Relaxed point defects in Ir2Si2O7 (C2/m)

Each is one defect in a periodic cell, named by the atoms that it adds and removes. Nearby atoms may have rearranged, and its site needn't be the most stable one. Unless it was free, the lattice is the bulk crystal's, which may come from another functional.

Ir in place of one O atom (Ir17O55Si16, charge -3, atomic moments summing to 1.8 μB), loosely relaxed in r2SCAN:
88
Lattice="4.6636 0 9.0401 6.4776 8.4542 0.1973 -6.4776 8.4542 -0.1973" pbc="T T T"
Ir 0.038 14.135 0.047
Ir 3.353 9.997 0.115
Ir -0.289 10.956 0.081
Ir 3.257 6.949 0.196
O -2.399 8.462 0.707
O -2.111 11.3 0.84
O 1.231 1.362 0.913
O -1.898 5.667 0.856
O 1.319 15.514 0.947
O 0.494 4.314 1.123
O 1.329 7.163 1.128
O 4.606 11.366 1.112
O 4.624 5.553 1.155
O 4.135 8.454 1.223
O 0.41 12.489 1.258
O 1.963 9.893 1.456
O -0.379 9.307 1.566
Si -2.213 4.303 1.709
Si -5.291 8.462 1.662
Si -2.243 12.65 1.766
Si 1.075 8.621 1.868
O 2.697 4.243 2.245
O 2.705 12.855 2.157
Si -1.833 8.567 2.366
Si 1.171 4.217 2.62
O 6.196 8.425 2.726
Si 1.228 12.632 2.66
Si 4.618 8.434 2.789
O -0.957 7.314 2.944
O 0.703 2.879 3.325
Ir -3.922 7.97 3.306
O -1.932 9.925 3.385
O 4.876 12.736 3.423
O 4.89 4.165 3.467
O 1.011 5.587 3.486
O 4.126 7.049 3.517
O 1.429 8.456 3.486
O 0.785 13.948 3.52
O 4.165 9.795 3.554
O 1.071 11.297 3.553
Ir -0.802 5.792 4.356
Ir 2.643 1.584 4.462
Ir 2.263 6.911 4.5
Ir 2.306 9.958 4.541
Ir -0.785 11.188 4.467
Ir 5.401 5.774 4.615
Ir 5.502 11.115 4.594
Ir 1.88 14.825 5.141
O 3.546 5.623 5.54
O 0.455 7.018 5.488
O 0.442 9.835 5.52
O 3.627 11.263 5.549
O 3.878 2.93 5.615
O 6.55 7.189 5.597
O 2.96 8.414 5.644
O 7.12 9.898 5.606
O 3.797 14.002 5.57
O 5.992 12.645 5.834
O 6.229 4.356 5.854
O -1.62 8.335 6.153
Si -0.023 8.416 6.183
Si 3.332 4.242 6.381
Si 3.482 12.63 6.409
Si 6.805 8.565 6.54
O 1.789 4.03 6.621
O 8.605 8.003 6.561
O 5.19 8.837 6.802
O 1.992 12.665 7.006
Si 3.685 8.529 7.109
Si 6.891 4.306 7.344
Si 6.746 12.518 7.312
Si 9.968 8.369 7.386
O 0.551 8.41 7.72
O 3.391 1.382 7.88
O 3.982 4.352 7.881
O 0.079 5.467 7.948
O 3.365 7.13 7.883
O 3.122 9.88 7.858
O -0.005 11.362 7.877
O 4.295 12.531 7.853
O 6.57 5.675 8.176
O 6.489 11.175 8.207
O 3.463 15.521 8.175
O 7.014 8.482 8.263
Ir 1.409 6.912 8.836
Ir 1.289 9.963 8.825
Ir 4.622 2.737 8.984
Ir 4.651 5.886 9.026

Ir in place of one O atom (Ir17O55Si16, charge -2, atomic moments summing to 1 μB), loosely relaxed in r2SCAN:
88
Lattice="4.6636 0 9.0401 6.4776 8.4542 0.1973 -6.4776 8.4542 -0.1973" pbc="T T T"
Ir -0.032 11.097 0.005
Ir 0.095 14.212 0.011
Ir 3.321 6.926 0.116
Ir -0.155 2.701 0.165
Ir 3.123 10.015 0.187
O -1.777 5.671 0.832
O -1.929 11.332 0.907
O -2.525 8.451 1.011
O 1.487 15.493 1.021
O 0.562 4.385 1.093
O 4.68 5.614 1.129
O 1.524 7.003 1.097
O 1.233 9.77 1.086
O 4.447 11.399 1.217
O 0.605 12.626 1.164
O 3.776 8.496 1.347
Si -2.213 12.71 1.73
Ir 1.603 1.954 1.849
Si -2.191 4.383 1.765
Si 1.061 8.366 1.886
Si 1.063 16.765 1.986
O -0.429 7.951 2.163
O 2.76 13.106 2.22
O 2.733 4.444 2.329
O 5.989 7.996 2.393
Si -1.924 8.287 2.537
Si 1.167 4.507 2.612
Si 1.287 12.761 2.637
Si 4.528 8.411 2.805
O -1.476 12.658 3.19
O 0.69 3.148 3.341
O -1.958 9.684 3.347
O 1.631 8.543 3.412
O 1.143 11.363 3.447
O 0.852 14.112 3.443
O 0.818 5.809 3.483
O -2.375 6.999 3.455
O 4.82 12.744 3.528
O 4.047 7.076 3.606
O 4.314 9.812 3.613
O 8.122 8.226 3.737
Ir 2.575 1.422 4.25
Ir -0.758 11.135 4.332
Ir -1 5.797 4.522
Ir 2.405 10.036 4.537
Ir 5.491 5.776 4.6
Ir 2.216 6.966 4.553
Ir 5.578 11.182 4.653
Ir 2.231 15.223 4.676
O 3.799 2.813 5.378
O 3.513 5.546 5.399
O -0.09 12.713 5.402
O 0.341 7.151 5.519
O 0.525 9.894 5.469
O 7.124 9.895 5.504
O -0.14 4.256 5.591
O 6.873 6.999 5.721
O 2.917 8.479 5.696
O 3.697 11.253 5.651
O 3.631 13.961 5.715
Si 3.476 4.169 6.243
O 8.848 8.289 6.343
Si 0.032 8.556 6.284
O -1.564 8.687 6.336
Si 6.909 8.514 6.431
O 5.28 8.608 6.536
Si 3.265 12.58 6.494
O 1.759 12.447 6.918
O 2.077 4.021 6.995
Si 3.812 8.512 7.081
Si 6.615 4.175 7.278
Si 6.964 12.62 7.306
O 4.609 4.402 7.408
Si 10 8.512 7.482
O 3.408 7.132 7.85
O 0.608 8.487 7.82
O 0.167 5.551 7.907
O 4.078 12.662 7.918
O 3.459 9.808 7.951
O -0.121 11.235 7.954
O 3.209 1.421 8.13
O 6.642 5.621 8.09
O 7.082 8.458 8.143
O 6.503 11.266 8.103
O 3.484 15.604 8.148
Ir 4.764 5.865 8.899
Ir 1.497 6.945 8.862
Ir 1.388 10.022 8.937

Ir in place of one Si atom (Ir17O56Si15, charge -1), loosely relaxed in r2SCAN:
88
Lattice="4.6636 0 9.0401 6.4776 8.4542 0.1973 -6.4776 8.4542 -0.1973" pbc="T T T"
Ir 0.003 5.828 0.008
Ir -0.001 11.081 0.008
Ir 3.229 6.922 0.124
Ir 3.226 9.986 0.125
Ir -5.753 8.453 0.565
O -1.868 5.608 0.899
O -1.873 11.303 0.9
O -2.629 8.456 0.976
O 1.464 1.708 1.12
O 4.644 5.626 1.133
O 1.345 7.103 1.088
O 1.341 9.804 1.086
O 4.638 11.284 1.133
O 1.469 15.199 1.119
O 0.465 4.235 1.188
O 3.96 8.455 1.245
O 0.466 12.673 1.187
Si -2.161 4.225 1.734
Si -2.161 12.686 1.734
Si 0.927 8.453 1.918
O 2.753 4.255 2.121
O 2.753 12.666 2.121
O -0.599 8.451 2.267
Si 1.269 4.232 2.637
Si -2.213 8.454 2.602
Si 1.269 12.68 2.637
O 6.209 8.448 2.654
Si 4.636 8.454 2.767
O -4.301 8.455 3.095
O 0.973 5.612 3.445
O -2.278 7.021 3.426
O 1.66 8.455 3.394
O -2.274 9.888 3.424
O 0.979 11.299 3.446
O 0.967 2.877 3.467
O 4.897 4.227 3.469
O 4.897 12.681 3.469
O 0.962 14.034 3.466
O 4.19 7.091 3.57
O 4.194 9.818 3.569
Ir -0.902 5.759 4.423
Ir -0.897 11.15 4.423
Ir 2.323 1.562 4.508
Ir 2.322 6.901 4.517
Ir 2.325 10.008 4.517
Ir 2.319 15.347 4.509
Ir 5.567 5.8 4.594
Ir 5.571 11.109 4.594
O -0.233 4.183 5.545
O 0.479 7.055 5.491
O 0.484 9.854 5.49
O -0.233 12.728 5.545
O 3.785 2.911 5.618
O 3.697 5.645 5.56
O 6.932 7.069 5.628
O 6.936 9.839 5.626
O 3.703 11.26 5.562
O 3.779 13.995 5.615
O 2.765 8.453 5.752
O 9.18 8.454 5.972
Si 0.113 8.455 6.246
O -1.464 8.458 6.306
Si 3.421 4.273 6.393
Si 6.662 8.455 6.44
Si 3.421 12.633 6.392
O 5.09 8.461 6.62
O 1.914 4.214 6.839
O 1.913 12.683 6.84
Si 3.625 8.456 7.156
Si 6.836 4.279 7.27
Si 6.836 12.629 7.27
Si 10.061 8.455 7.37
O 3.257 1.415 7.943
O 4.15 4.284 7.86
O 0.029 5.565 7.864
O 0.475 8.454 7.913
O 0.024 11.345 7.865
O 4.151 12.627 7.859
O 3.26 15.495 7.943
O 3.32 7.101 7.987
O 7.176 8.453 8.025
O 3.314 9.81 7.986
O 6.535 5.642 8.12
O 6.531 11.266 8.12
Ir 1.414 6.858 8.929
Ir 1.41 10.052 8.928
Ir 4.682 2.648 9.031
Ir 4.686 14.261 9.031

Ir in place of one Si atom (Ir17O56Si15, charge -2, atomic moments summing to 1 μB), loosely relaxed in r2SCAN:
88
Lattice="4.6636 0 9.0401 6.4776 8.4542 0.1973 -6.4776 8.4542 -0.1973" pbc="T T T"
Ir -0.002 2.644 0.009
Ir 0.019 5.802 0.025
Ir -0.047 11.096 0.025
Ir 3.201 6.934 0.124
Ir 3.2 9.986 0.131
Ir -5.73 8.411 0.554
O -1.861 5.602 0.916
O -1.912 11.311 0.876
O -2.595 8.477 0.971
O 1.455 1.695 1.138
O 4.687 5.702 1.1
O 1.316 7.095 1.115
O 1.317 9.803 1.116
O 4.601 11.285 1.138
O 1.546 15.165 1.107
O 0.548 4.221 1.164
O 3.942 8.456 1.254
O 0.128 12.555 1.455
Si -2.249 4.222 1.713
Si -2 12.739 1.725
Si 0.911 8.446 1.937
O 2.638 12.68 1.956
O 2.864 4.318 2.123
O -0.609 8.451 2.307
Si 1.37 4.245 2.601
O 6.226 8.41 2.634
Si -2.229 8.471 2.605
Si 1.218 12.657 2.669
Si 4.655 8.429 2.757
O -4.278 8.479 3.061
O 0.997 2.914 3.447
O 0.977 5.603 3.419
O -2.289 7.022 3.408
O 1.664 8.442 3.403
O -2.255 9.906 3.43
O 1.068 11.298 3.54
O 4.791 12.675 3.454
O 0.972 14.027 3.503
O 4.827 4.234 3.566
O 4.193 7.083 3.588
O 4.212 9.791 3.573
Ir -0.922 5.75 4.391
Ir -0.862 11.152 4.444
Ir 2.331 1.588 4.477
Ir 2.31 6.879 4.514
Ir 2.346 9.973 4.547
Ir 2.316 15.378 4.497
Ir 5.564 5.799 4.627
Ir 5.571 11.124 4.565
O -0.247 4.194 5.531
O 0.442 7.041 5.458
O 0.488 9.824 5.508
O 3.838 2.889 5.64
O 3.683 5.635 5.586
O 6.939 7.106 5.624
O 6.946 9.876 5.6
O 3.718 11.259 5.566
O -0.203 12.73 5.574
O 3.758 13.985 5.593
O 2.755 8.399 5.772
O 9.202 8.505 5.919
O -1.484 8.446 6.335
Si 0.091 8.426 6.254
Si 3.427 4.246 6.397
Si 6.661 8.495 6.426
Si 3.448 12.632 6.411
O 5.084 8.516 6.545
O 1.909 4.082 6.766
O 1.948 12.645 6.904
Si 3.643 8.462 7.148
Si 6.865 4.272 7.297
Si 6.841 12.606 7.254
Si 10.012 8.456 7.355
O 0.155 5.567 7.834
O 4.241 12.669 7.841
O 3.072 15.514 7.831
O 4.103 4.281 7.883
O 0.49 8.424 7.9
O 3.301 9.829 7.933
O 0.011 11.343 7.877
O 3.23 1.407 7.952
O 3.4 7.122 8.013
O 7.118 8.476 8.023
O 6.538 5.645 8.114
O 6.512 11.273 8.14
Ir 1.48 6.866 8.927
Ir 1.393 10.052 8.933
Ir 4.805 14.375 8.966

Si in place of one O atom (Ir16O55Si17, charge +2), loosely relaxed in r2SCAN:
88
Lattice="4.6636 0 9.0401 6.4776 8.4542 0.1973 -6.4776 8.4542 -0.1973" pbc="T T T"
Ir -3.166 9.965 -0.085
Ir -0.114 5.797 0.047
Ir -3.344 6.885 -0.041
Ir 3.13 7.005 0.096
Ir -0.078 14.262 0.097
O 1.527 9.903 0.94
O -1.748 11.216 0.899
O -1.987 5.532 0.952
O 1.276 7.2 1.04
O 4.099 8.622 1.015
O 1.323 1.368 1.07
O -2.647 8.397 1.072
O 4.775 11.199 1.138
O 1.205 15.605 1.096
O 0.519 4.251 1.208
O 0.561 12.685 1.229
O 4.576 5.527 1.459
Si -2.142 4.129 1.757
Si 1.057 8.607 1.834
Si -2.176 12.39 1.886
Si 7.278 8.534 2.122
O -0.465 8.872 2.124
O 2.818 12.194 2.143
O 2.758 3.936 2.259
Si -1.945 8.543 2.547
Si 4.716 8.926 2.507
Si 5.324 6.534 2.65
Si 1.254 4.188 2.675
Si 1.37 12.47 2.669
O 4.064 7.484 3.134
O -2.11 7.161 3.377
O 1.648 8.506 3.378
O -2.414 9.896 3.353
O -1.513 12.526 3.366
O 0.854 2.847 3.512
O 1.077 5.603 3.452
O 4.16 10.024 3.535
O 0.86 11.186 3.528
O 4.9 12.737 3.499
O 8.01 8.446 3.594
O 1.354 13.805 3.593
Ir -0.798 5.812 4.403
Ir 2.421 6.954 4.425
Ir 2.21 1.562 4.539
Ir 5.917 5.609 4.524
Ir 2.475 15.369 4.481
Ir 2.275 10.019 4.565
Ir -1.008 11.015 4.558
Ir 5.494 11.178 4.661
O 3.908 5.665 5.409
O -3.513 8.492 5.43
O 0.658 6.998 5.497
O 3.574 2.886 5.579
O -0.317 4.255 5.598
O 7.087 6.965 5.613
O 3.065 8.47 5.628
O 0.437 9.748 5.555
O 6.796 9.758 5.644
O 3.635 11.375 5.612
O 3.822 14.145 5.557
O 5.848 4.116 6.078
Si 3.491 4.35 6.345
Si 0.181 8.338 6.319
Si 6.628 8.336 6.417
Si 3.365 12.792 6.377
O 1.798 12.943 6.549
O 1.931 4.629 6.633
O -1.346 8.078 6.596
O 5.172 8.11 6.969
Si 0.435 4.362 7.052
Si 3.621 8.361 7.181
Si 10.1 8.385 7.335
Si 6.841 4.284 7.374
O 0.78 8.443 7.845
O 7.485 8.483 7.835
O 3.459 1.374 7.887
O -0.089 5.674 7.921
O 3.957 4.23 7.955
O 3.147 7.02 8.003
O 3.369 9.759 7.992
O 0.234 11.367 8.027
O 3.945 12.74 7.95
O 3.204 15.487 8.017
O 6.646 11.429 8.05
O 6.47 5.657 8.207
Ir 4.761 2.683 9.013
Ir 8.033 10.091 8.961
Ir 4.763 11.157 8.983

Si in place of one O atom (Ir16O55Si17, charge +4), loosely relaxed in r2SCAN:
88
Lattice="4.6636 0 9.0401 6.4776 8.4542 0.1973 -6.4776 8.4542 -0.1973" pbc="T T T"
Ir 3.089 6.94 0.106
Ir -0.374 14.163 0.104
O -1.798 11.275 0.849
O -1.959 5.56 0.884
O 1.443 1.501 1.007
O 1.181 7.148 0.962
O 1.444 9.928 1.016
O 0.69 4.253 1.092
O 4.21 5.436 1.063
O 4.708 11.281 1.115
O 0.57 12.611 1.076
O -4.697 7.259 1.184
O 4.059 8.468 1.199
O -2.821 8.827 1.514
Si -2.174 4.179 1.732
Si 1.031 8.54 1.736
Si -4.459 8.797 1.729
Si -2.291 12.534 1.766
Si 0.333 15.099 1.96
O 2.78 12.465 2.331
O -0.37 8.751 2.401
O 2.746 3.739 2.477
Si 1.241 12.462 2.556
Si 1.225 4.131 2.655
Si 3.83 8.487 2.809
Si -1.86 8.629 2.845
O 2.068 8.424 3.065
O -1.459 4.253 3.207
O 0.938 14.047 3.185
O 4.982 4.273 3.415
O 1.049 5.557 3.44
O -2.164 7.163 3.443
O 0.786 2.784 3.5
O 4.206 7.073 3.517
O 4.125 9.869 3.573
O 0.834 11.285 3.559
O 7.962 8.546 3.656
O -2.313 9.893 3.725
Ir -0.821 5.782 4.379
Ir 5.6 5.853 4.546
Ir 2.372 6.837 4.522
Ir -1.001 11.234 4.543
Ir 2.434 15.438 4.533
Ir 2.234 10.039 4.573
Ir 5.47 11.145 4.639
Ir 2.177 1.628 4.658
O 0.52 7.048 5.425
O -0.168 4.216 5.477
O 0.34 9.791 5.453
O 3.52 11.355 5.51
O -0.13 12.826 5.495
O 3.748 14.113 5.477
O 3.509 2.986 5.607
O 3.773 5.697 5.611
O 7.03 7.055 5.627
O 2.923 8.448 5.627
O 6.79 9.838 5.702
O 9.233 8.488 5.992
Si 0.112 8.394 6.266
Si 3.398 12.755 6.318
Si 3.25 4.35 6.44
Si 6.63 8.411 6.486
O -1.414 8.178 6.593
O 5.113 8.15 6.808
O 1.772 4.646 6.903
O 1.995 12.915 7.015
Si 3.604 8.42 7.112
Si 6.892 4.351 7.27
Si 6.666 12.814 7.305
Si 10.052 8.377 7.433
O 4.456 12.66 7.592
O 0.854 8.446 7.729
O 4.079 4.224 7.849
O 0.105 11.346 7.769
O 3.36 9.814 7.899
O 3.375 1.348 7.993
O 7.272 8.523 7.999
O 3.121 15.451 8.029
O 6.437 5.698 8.083
O 3.221 7.109 8.066
O 6.626 11.358 8.082
O 6.269 14.189 8.227
Ir 1.423 6.767 8.765
Ir 1.487 10.089 8.795
Ir 4.745 11.092 8.91
Ir 4.724 2.695 8.977
Ir 4.596 5.776 9.023
Ir 8.002 10.052 9.102

Si in place of one O atom (Ir16O55Si17, charge -2), loosely relaxed in r2SCAN:
88
Lattice="4.6636 0 9.0401 6.4776 8.4542 0.1973 -6.4776 8.4542 -0.1973" pbc="T T T"
Ir -0.074 5.834 -0.003
Ir -0.25 10.962 0.05
Ir -0.05 14.14 0.03
Ir 3.244 6.933 0.154
O -2.513 8.423 0.829
O -2.049 11.27 0.845
O -1.953 5.602 0.859
O 1.273 1.408 0.965
O 1.199 15.525 0.997
O 4.517 5.524 1.14
O 1.367 7.138 1.085
O 4.698 11.315 1.137
O 0.592 4.301 1.175
O 4.208 8.428 1.174
O 0.42 12.537 1.234
O -0.325 9.252 1.447
O 2.021 9.85 1.403
Si -2.199 4.243 1.711
Si -5.349 8.476 1.671
Si 1.119 8.589 1.831
Si -2.222 12.607 1.78
O 2.735 12.695 2.2
O 2.76 3.932 2.387
Si -1.687 8.506 2.398
Si 1.24 4.152 2.684
Si 1.23 12.646 2.664
O -0.783 7.208 2.803
Si 4.604 8.475 2.77
O 6.186 8.549 2.803
O -1.497 4.299 3.185
O -1.481 12.636 3.237
Si -3.835 8.37 3.356
O 1.145 5.543 3.498
O 4.176 7.076 3.494
O 1.471 8.451 3.463
O -1.747 9.751 3.453
O 4.107 9.841 3.512
O 1.026 11.299 3.538
O 0.898 13.995 3.54
O 0.798 2.848 3.562
Ir -0.706 5.81 4.314
Ir 2.341 6.912 4.485
Ir 2.275 9.986 4.522
Ir -0.808 11.153 4.456
Ir 5.471 5.782 4.594
Ir 5.377 11.155 4.593
Ir 1.942 1.657 4.914
Ir 2.015 15.152 4.956
O 3.875 14.153 5.42
O 3.795 2.841 5.499
O 3.618 5.588 5.509
O 0.547 7.01 5.488
O 0.458 9.828 5.53
O 3.54 11.388 5.492
O 6.599 7.2 5.605
O 3.003 8.446 5.631
O 6.501 9.745 5.662
O 6.163 4.352 5.853
O 5.871 12.669 5.886
O -1.525 8.283 6.183
Si 0.056 8.399 6.195
Si 3.346 4.182 6.315
O 8.872 8.431 6.312
Si 3.524 12.8 6.32
O 1.758 4.085 6.509
Si 6.482 8.453 6.645
O 1.978 13.026 6.744
O 5.019 8.312 7.206
Si 3.467 8.399 7.194
Si 6.914 4.375 7.292
Si 6.748 12.548 7.307
Si 10.082 8.413 7.4
O 0.573 8.411 7.758
O 4.156 12.567 7.847
O 3.546 1.396 7.938
O 3.948 4.286 7.853
O 3.09 6.985 7.907
O 3.123 9.843 7.877
O 0.126 11.433 7.884
O 0.014 5.476 7.954
O 7.181 8.498 8.15
O 3.359 15.495 8.052
O 6.508 5.708 8.152
O 6.523 11.186 8.178
Ir 1.305 6.869 8.908
Ir 1.325 9.972 8.86
Ir 4.717 2.756 8.995
Ir 8.118 9.992 9.135

Si in place of one O atom (Ir16O55Si17, charge -4), loosely relaxed in r2SCAN:
88
Lattice="4.6636 0 9.0401 6.4776 8.4542 0.1973 -6.4776 8.4542 -0.1973" pbc="T T T"
Ir -0.036 5.874 0.01
Ir -0.044 14.156 0.025
Ir 3.303 9.998 0.127
Ir 3.203 6.935 0.199
O 1.312 1.376 0.905
O -1.942 5.679 0.872
O -2.56 8.444 0.868
O -1.882 11.246 0.889
O 1.213 15.514 0.899
O 1.306 7.124 1.125
O 4.632 11.357 1.106
O 0.487 4.294 1.171
O 4.559 5.528 1.183
O 1.626 9.907 1.196
O 0.583 12.584 1.173
O 3.987 8.46 1.268
Si -5.339 8.445 1.61
Si -2.152 4.301 1.725
O -0.498 9.128 1.751
Si -2.237 12.58 1.758
Si 0.972 8.55 1.876
O 2.692 3.983 2.16
O 2.796 12.705 2.316
Si -1.796 8.409 2.537
Si 1.265 12.622 2.647
Si 1.193 4.102 2.66
O 6.146 8.515 2.652
Si 4.577 8.468 2.787
O -0.793 7.202 3.035
O -1.447 4.328 3.174
Si -3.952 8.04 3.296
O 0.704 2.769 3.402
O 1.566 8.451 3.414
O 4.858 4.167 3.476
O 4.159 7.073 3.52
O 4.102 9.823 3.535
O 0.998 11.264 3.481
O 0.814 13.954 3.457
O 1.152 5.467 3.557
O -1.988 9.789 3.565
Ir 2.55 1.563 4.427
Ir -0.709 5.749 4.397
Ir 2.326 6.916 4.517
Ir 2.271 9.982 4.532
Ir -0.826 11.171 4.479
Ir 5.433 5.786 4.578
Ir 5.427 11.064 4.649
Ir 1.941 14.924 4.965
O 0.507 7.035 5.519
O 6.598 7.229 5.48
O 0.408 9.821 5.498
O 3.546 11.319 5.543
O 3.863 14.088 5.466
O 3.628 5.664 5.572
O 3.925 2.936 5.724
O 2.943 8.456 5.674
O 7.189 9.907 5.687
O 6.168 4.365 5.829
O 5.833 12.605 5.946
O -1.613 8.309 6.221
Si -0.012 8.417 6.215
Si 3.511 12.731 6.339
Si 3.37 4.269 6.39
O 1.784 4.177 6.483
O 8.622 7.963 6.545
Si 6.851 8.539 6.515
O 5.223 8.722 6.745
O 1.941 12.999 6.671
Si 3.72 8.513 7.125
Si 6.896 4.365 7.285
Si 6.795 12.599 7.273
Si 9.949 8.363 7.403
O 0.576 8.477 7.738
O 3.904 4.352 7.936
O 0.016 5.515 7.903
O 3.351 7.149 7.933
O 3.278 9.865 7.918
O 0.105 11.436 7.875
O 3.96 12.582 7.919
O 3.357 1.348 7.954
O 6.527 5.705 8.142
O 7.016 8.478 8.244
O 6.569 11.257 8.158
O 3.383 15.527 8.198
Ir 1.413 9.999 8.847
Ir 1.358 6.924 8.852
Ir 4.664 2.743 8.988
Ir 4.633 11.065 9.036

Si in place of one O atom (Ir16O55Si17, charge +1, atomic moments summing to 0.7 μB), loosely relaxed in r2SCAN:
88
Lattice="4.6636 0 9.0401 6.4776 8.4542 0.1973 -6.4776 8.4542 -0.1973" pbc="T T T"
Ir -3.183 9.956 -0.068
Ir -3.348 6.881 -0.049
Ir -0.106 5.8 0.052
Ir 3.161 6.997 0.112
Ir -0.049 14.251 0.062
O 1.524 9.902 0.945
O -1.758 11.234 0.902
O -1.984 5.549 0.962
O 1.292 7.198 1.045
O 4.116 8.614 1.027
O 1.31 1.347 1.073
O -2.633 8.379 1.067
O 4.762 11.219 1.125
O 1.22 15.598 1.078
O 0.505 4.253 1.223
O 0.562 12.681 1.218
O 4.599 5.565 1.467
Si -2.146 4.14 1.754
Si 1.064 8.603 1.838
Si -2.168 12.437 1.873
Si 7.208 8.511 2.123
O -0.461 8.861 2.131
O 2.813 12.215 2.138
O 2.76 3.963 2.24
Si -1.947 8.533 2.542
Si 4.764 8.956 2.513
Si 1.261 4.196 2.68
Si 5.386 6.598 2.672
Si 1.362 12.479 2.663
O 4.098 7.521 3.181
O -2.421 9.885 3.34
O -2.112 7.157 3.383
O 1.652 8.507 3.379
O -1.529 12.525 3.368
O 0.859 2.856 3.513
O 1.081 5.609 3.46
O 4.131 10.056 3.517
O 0.86 11.188 3.519
O 4.894 12.742 3.498
O 7.989 8.436 3.587
O 1.344 13.807 3.59
Ir -0.799 5.81 4.409
Ir 2.441 6.967 4.429
Ir 2.202 1.554 4.527
Ir 5.896 5.603 4.527
Ir -1.018 11.009 4.548
Ir 2.461 15.368 4.476
Ir 2.28 10.026 4.558
Ir 5.487 11.18 4.652
O 3.911 5.666 5.415
O -3.525 8.491 5.429
O 0.656 6.999 5.498
O 3.574 2.87 5.574
O -0.307 4.248 5.594
O 7.081 6.965 5.621
O 3.078 8.485 5.629
O 0.431 9.749 5.554
O 6.794 9.757 5.642
O 3.629 11.372 5.602
O 3.808 14.134 5.556
O 5.776 4.074 6.139
Si 3.531 4.337 6.35
Si 0.18 8.339 6.315
Si 6.636 8.336 6.422
Si 3.343 12.782 6.372
O 1.767 12.916 6.515
O 1.954 4.594 6.609
O -1.352 8.089 6.579
Si 0.46 4.344 7.039
O 5.179 8.128 6.981
Si 3.626 8.367 7.185
Si 10.096 8.389 7.331
Si 6.823 4.264 7.382
O 0.776 8.44 7.843
O 7.489 8.473 7.843
O 3.459 1.373 7.891
O -0.058 5.657 7.897
O 3.924 12.721 7.932
O 3.93 4.232 7.984
O 3.16 7.018 7.993
O 3.365 9.762 7.996
O 0.24 11.357 8.05
O 6.647 11.417 8.043
O 3.216 15.487 8.006
O 6.481 5.643 8.215
Ir 4.758 2.684 9.027
Ir 8.035 10.081 8.974
Ir 4.752 11.153 8.98

Si in place of one O atom (Ir16O55Si17, charge +3, atomic moments summing to 0.7 μB), loosely relaxed in r2SCAN:
88
Lattice="4.6636 0 9.0401 6.4776 8.4542 0.1973 -6.4776 8.4542 -0.1973" pbc="T T T"
Ir 3.099 6.942 0.106
Ir -0.361 14.137 0.097
O -1.953 5.56 0.883
O -1.799 11.272 0.861
O 1.45 1.501 1.013
O 1.187 7.147 0.964
O 1.446 9.922 1.033
O 0.695 4.249 1.094
O 4.214 5.436 1.066
O 4.693 11.281 1.119
O 0.57 12.608 1.078
O -4.684 7.261 1.153
O 4.065 8.46 1.197
O -2.832 8.841 1.513
Si -2.188 4.184 1.729
Si 1.036 8.534 1.748
Si -4.473 8.78 1.733
Si -2.283 12.541 1.771
Si 0.259 15.212 1.913
O 2.768 12.506 2.343
O -0.375 8.741 2.396
O 2.753 3.742 2.48
Si 1.222 12.529 2.569
Si 1.231 4.13 2.655
Si 3.85 8.467 2.806
Si -1.87 8.632 2.837
O 2.072 8.408 3.073
O -1.454 4.248 3.194
O 0.885 14.099 3.18
O 4.976 4.274 3.429
O 1.046 5.557 3.435
O -2.174 7.166 3.44
O 0.797 2.779 3.49
O 4.199 7.055 3.525
O 4.13 9.855 3.563
O 0.844 11.314 3.554
O 7.99 8.575 3.681
O -2.29 9.892 3.74
Ir -0.831 5.773 4.373
Ir 2.366 6.832 4.526
Ir 2.238 10.034 4.549
Ir 2.412 15.435 4.521
Ir 5.581 5.839 4.585
Ir 5.48 11.144 4.622
Ir -0.984 11.239 4.551
Ir 2.204 1.632 4.665
O -0.145 4.208 5.447
O 0.506 7.049 5.42
O 0.352 9.793 5.447
O 3.51 11.341 5.477
O -0.102 12.818 5.514
O 3.728 14.093 5.46
O 3.518 2.995 5.628
O 3.743 5.695 5.641
O 7.026 7.06 5.636
O 2.92 8.447 5.623
O 6.802 9.847 5.7
O 9.238 8.478 5.992
Si 0.115 8.398 6.262
Si 3.413 12.73 6.306
Si 3.225 4.348 6.464
Si 6.634 8.424 6.481
O -1.411 8.198 6.599
O 5.113 8.171 6.792
O 1.737 4.638 6.915
O 2.022 12.885 7.037
Si 3.605 8.429 7.11
Si 6.915 4.341 7.28
Si 6.613 12.798 7.302
Si 10.051 8.376 7.437
O 4.52 12.595 7.512
O 0.868 8.446 7.718
O 0.105 11.342 7.775
O 4.049 4.226 7.876
O 3.356 9.822 7.894
O 3.371 1.348 7.996
O 7.267 8.521 7.998
O 3.128 15.45 8.021
O 6.455 5.688 8.09
O 3.247 7.125 8.076
O 6.629 11.342 8.089
O 6.243 14.174 8.226
Ir 1.434 6.754 8.739
Ir 1.486 10.089 8.804
Ir 4.751 11.087 8.921
Ir 4.719 2.694 8.986
Ir 4.605 5.776 9.029
Ir 7.995 10.041 9.109
